Relaxed point defects in Cd5SeS4 (R3m)

Each is one defect in a periodic cell, named by the atoms that it adds and removes. Nearby atoms may have rearranged, and its site needn't be the most stable one. Unless it was free, the lattice is the bulk crystal's, which may come from another functional.

C in place of one S atom (CCd35S27Se7, atomic moments summing to 1.2 μB), loosely relaxed in r2SCAN+rVV10:
70
Lattice="-8.3411 -7.2236 0 2.0853 -10.8354 0 0 -2.4079 17.0432" pbc="T T T"
Cd 0.012 -7.239 0.009
Cd -2.087 -3.607 0.001
S -6.247 -18.056 2.487
S -4.173 -14.459 2.494
S -6.251 -10.85 2.496
S -2.071 -10.83 2.509
S -4.175 -7.227 2.487
S 0.006 -7.222 2.537
S -2.088 -3.611 2.535
Cd -4.159 -12.049 3.321
Cd 0.015 -12.032 3.345
Cd -6.255 -8.438 3.325
Cd -2.088 -8.426 3.348
Cd -4.177 -4.828 3.344
Cd -6.251 -15.663 3.354
Cd 0.005 -4.81 3.354
S -6.259 -15.663 5.895
S -4.165 -12.048 5.863
S -0.001 -12.04 5.891
S -6.253 -8.437 5.871
S -2.058 -8.443 5.899
S -4.184 -4.837 5.888
S 0.004 -4.797 5.896
Cd -4.184 -16.878 6.73
Cd -2.089 -13.261 6.704
Cd -6.253 -13.246 6.696
Cd -4.163 -9.641 6.695
Cd -2.08 -6.025 6.697
Cd 0.001 -2.389 6.737
Cd 0.021 -9.653 6.775
S -6.255 -13.261 9.233
S -2.085 -13.258 9.243
S -4.16 -9.634 9.232
S -2.064 -6.012 9.237
S -4.173 -16.875 9.277
S 0.081 -9.691 9.333
S 0.012 -2.391 9.287
Cd -4.168 -14.457 10.077
Cd -6.242 -10.863 10.06
Cd -2.08 -10.843 10.064
Cd 0.001 -7.252 10.064
Cd -4.14 -7.224 10.062
Cd -2.079 -3.615 10.091
Cd -6.162 -18.108 10.285
C -6.251 -18.084 12.619
S -4.281 -14.542 12.614
S 0.041 -14.293 12.625
S -2.13 -10.859 12.6
S -6.252 -10.79 12.592
S -4.167 -7.159 12.592
S -0.028 -7.235 12.601
Cd -6.421 -8.268 13.14
Cd -6.386 -15.906 13.337
Cd 0.151 -11.759 13.324
Cd -2.06 -15.561 13.383
Cd -4.218 -12.096 13.405
Cd -2.136 -8.442 13.408
Cd 0.001 -4.797 13.384
Se -6.268 -8.404 15.86
Se -6.266 -15.675 15.98
Se -2.091 -15.651 16.031
Se -4.169 -12.038 16.04
Se 0.01 -12.022 15.978
Se -0.006 -4.804 16.032
Se -2.081 -8.427 16.052
Cd -6.225 -20.424 16.988
Cd -4.186 -16.891 17.002
Cd -6.263 -13.257 17.003
Cd -2.061 -13.241 17.017
Cd -4.215 -9.602 16.985

C in place of one S atom (CCd35S27Se7, charge -1, atomic moments summing to 0.6 μB), relaxed in r2SCAN+rVV10:
70
Lattice="-8.3411 -7.2236 0 2.0853 -10.8354 0 0 -2.4079 17.0432" pbc="T T T"
Cd -6.256 -10.838 0.024
Cd -2.092 -10.845 0.033
Cd -4.179 -7.224 0.006
Cd -2.078 -3.619 0.027
Cd -4.196 -14.464 0.084
Cd 0.013 -7.242 0.068
S -6.262 -18.124 2.477
S -6.255 -10.856 2.546
S -4.183 -7.225 2.527
S -4.26 -14.519 2.595
S -2.11 -10.866 2.558
S 0.061 -7.294 2.582
S -2.064 -3.642 2.551
Cd -2.087 -8.425 3.35
Cd -4.192 -12.103 3.406
Cd 0.004 -12.062 3.386
Cd -6.266 -8.446 3.388
Cd 0.018 -4.882 3.405
Cd -4.191 -4.802 3.358
Cd -6.278 -15.862 3.673
C -6.235 -15.654 5.86
S -4.273 -12.103 5.94
S 0.044 -11.91 5.912
S -2.152 -8.431 5.883
S -6.266 -8.299 5.909
S 0.086 -4.854 5.937
S -4.113 -4.747 5.888
Cd -4.328 -16.539 6.504
Cd 0.172 -9.318 6.488
Cd 0.023 -2.399 6.649
Cd -2.057 -13.146 6.659
Cd -4.252 -9.657 6.669
Cd -2.062 -6.012 6.673
Cd -6.275 -13.634 6.764
S -4.166 -16.829 9.119
S 0.017 -9.605 9.103
S -2.079 -13.233 9.221
S -4.166 -9.621 9.221
S -2.071 -6.019 9.231
S 0.001 -2.39 9.214
S -6.251 -13.236 9.292
Cd -6.247 -18.012 9.965
Cd -4.158 -14.468 10.04
Cd -6.256 -10.818 10.025
Cd -2.043 -10.807 9.977
Cd 0.007 -7.255 10.048
Cd -4.195 -7.196 9.987
Cd -2.077 -3.607 10.027
S -6.259 -18.05 12.532
S -2.081 -10.826 12.54
S -4.16 -14.456 12.593
S -6.252 -10.829 12.578
S -4.168 -7.217 12.551
S -0.002 -7.237 12.594
S -2.088 -3.613 12.581
Cd -6.25 -15.662 13.413
Cd -2.079 -15.663 13.429
Cd -4.159 -12.038 13.382
Cd 0.001 -12.03 13.379
Cd -6.261 -8.413 13.374
Cd -2.097 -8.434 13.409
Cd 0.004 -4.821 13.385
Se -4.172 -12.042 16.031
Se -0.021 -12.037 16.024
Se -6.254 -8.411 16.017
Se -0.001 -4.825 16.026
Se -6.26 -15.66 16.056
Se -2.105 -15.672 16.077
Se -2.071 -8.44 16.055
Cd 2.083 -13.239 17.013

C in place of one S atom (CCd80S63Se16, charge -2), relaxed in r2SCAN+rVV10:
160
Lattice="-16.6823 0 0 -8.3411 -14.4473 0 -8.3411 4.8158 17.0432" pbc="T T T"
Cd -18.77 -10.838 0.011
Cd -14.597 -10.839 0.012
Cd -16.681 -7.223 0.009
Cd -8.343 -0.041 -0.002
S -22.94 -10.834 2.527
S -18.768 -10.833 2.544
S -14.604 -10.833 2.545
S -10.431 -10.834 2.527
S -20.853 -7.224 2.54
S -16.685 -7.225 2.543
S -12.518 -7.225 2.54
S -8.344 -7.223 2.513
S -18.77 -3.611 2.528
S -14.6 -3.612 2.527
S -10.429 -3.613 2.511
S -6.259 -3.612 2.513
S -16.685 0.002 2.525
S -12.513 0.002 2.528
S -8.344 0.004 2.541
S -4.174 0.002 2.528
Cd -25.027 -12.036 3.349
Cd -22.948 -8.422 3.343
Cd -10.424 -8.422 3.343
Cd -20.864 -4.812 3.343
Cd -12.508 -4.812 3.342
Cd -8.345 -4.816 3.333
Cd -18.773 -1.204 3.349
Cd -14.599 -1.204 3.349
Cd -10.429 -1.214 3.342
Cd -6.261 -1.212 3.342
Cd -20.859 -12.04 3.353
Cd -16.687 -12.043 3.361
Cd -12.515 -12.039 3.352
Cd -18.774 -8.425 3.361
Cd -14.599 -8.425 3.361
Cd -16.687 -4.813 3.351
S -25.024 -12.039 5.876
S -20.856 -12.04 5.885
S -16.682 -12.042 5.898
S -12.51 -12.041 5.884
S -22.941 -8.429 5.884
S -18.769 -8.427 5.898
S -14.595 -8.427 5.898
S -10.424 -8.429 5.883
S -20.854 -4.813 5.883
S -16.683 -4.815 5.883
S -12.513 -4.812 5.883
S -8.343 -4.815 5.878
S -18.768 -1.204 5.876
S -14.599 -1.203 5.877
S -10.43 -1.206 5.883
S -6.253 -1.206 5.883
Cd -25.024 -9.641 6.723
Cd -20.859 -9.637 6.719
Cd -16.682 -9.633 6.719
Cd -12.507 -9.638 6.719
Cd -22.94 -6.02 6.706
Cd -18.767 -6.014 6.719
Cd -14.6 -6.013 6.719
Cd -10.429 -6.021 6.706
Cd -20.845 -2.405 6.723
Cd -16.684 -2.402 6.738
Cd -12.522 -2.403 6.724
Cd -8.343 -2.407 6.705
Cd -18.761 1.199 6.739
Cd -14.605 1.199 6.741
Cd -10.435 1.201 6.718
Cd -6.249 1.2 6.718
S -25.024 -9.641 9.249
S -20.862 -9.636 9.249
S -12.502 -9.635 9.249
S -22.939 -6.019 9.239
S -18.77 -6.01 9.249
S -14.593 -6.008 9.25
S -10.424 -6.019 9.24
S -20.844 -2.402 9.248
S -16.684 -2.374 9.238
S -12.521 -2.403 9.25
S -8.341 -2.411 9.239
S -18.738 1.187 9.24
S -14.63 1.187 9.241
S -10.435 1.194 9.249
S -6.249 1.196 9.248
S -16.683 -9.632 9.252
Cd -27.105 -10.882 10.1
Cd -22.944 -10.881 10.098
Cd -18.776 -10.844 10.066
Cd -14.589 -10.841 10.066
Cd -25.023 -7.24 10.064
Cd -20.85 -7.227 10.067
Cd -16.681 -7.214 10.066
Cd -12.514 -7.227 10.068
Cd -22.925 -3.605 10.062
Cd -18.731 -3.586 10.099
Cd -14.636 -3.584 10.1
Cd -10.44 -3.605 10.064
Cd -20.812 0.019 10.098
Cd -12.558 0.018 10.099
Cd -8.342 0.002 10.067
Cd -16.687 -0.003 10.428
S -27.066 -10.844 12.62
S -22.977 -10.843 12.619
S -18.776 -10.84 12.602
S -14.587 -10.84 12.602
S -25.024 -7.218 12.598
S -20.862 -7.22 12.601
S -16.683 -7.213 12.601
S -12.505 -7.218 12.602
S -22.943 -3.614 12.597
S -18.783 -3.576 12.62
S -14.588 -3.568 12.621
S -10.425 -3.614 12.598
S -20.829 -0.028 12.618
C -16.688 -0.002 12.576
S -12.538 -0.028 12.62
S -8.342 -0.008 12.601
Cd -18.45 -1.021 13.242
Cd -14.922 -1.014 13.246
Cd -16.683 2.034 13.246
Cd -27.106 -8.458 13.403
Cd -22.946 -8.459 13.405
Cd -18.772 -8.426 13.4
Cd -14.595 -8.426 13.401
Cd -25.026 -4.815 13.411
Cd -20.833 -4.798 13.406
Cd -16.684 -4.766 13.378
Cd -12.542 -4.794 13.403
Cd -22.911 -1.193 13.403
Cd -10.456 -1.193 13.405
Cd -20.809 2.384 13.379
Cd -12.556 2.383 13.38
Cd -8.342 2.405 13.401
Se -31.273 -8.427 16.047
Se -18.772 -8.425 16.047
Se -16.681 -4.801 16.038
Se -18.784 -1.218 15.973
Se -14.583 -1.213 15.975
Se -25.021 2.401 16.047
Se -20.836 2.398 16.039
Se -16.683 2.425 15.974
Se -12.526 2.398 16.04
Se -27.101 -8.423 16.053
Se -22.945 -8.424 16.054
Se -29.185 -4.812 16.053
Se -25.022 -4.817 16.055
Se -20.861 -4.815 16.055
Se -27.107 -1.213 16.053
Se -22.937 -1.214 16.052
Cd -18.759 -6.006 17.034
Cd -14.604 -6.008 17.034
Cd -20.82 -2.392 17.041
Cd -16.683 -2.352 17.002
Cd -12.546 -2.389 17.04
Cd -22.921 1.201 17.034
Cd -18.717 1.169 16.998
Cd -14.65 1.173 17.001
Cd -10.443 1.202 17.034
Cd -20.843 4.799 17.034
Cd -12.521 4.8 17.034
Cd -8.341 4.814 17.036
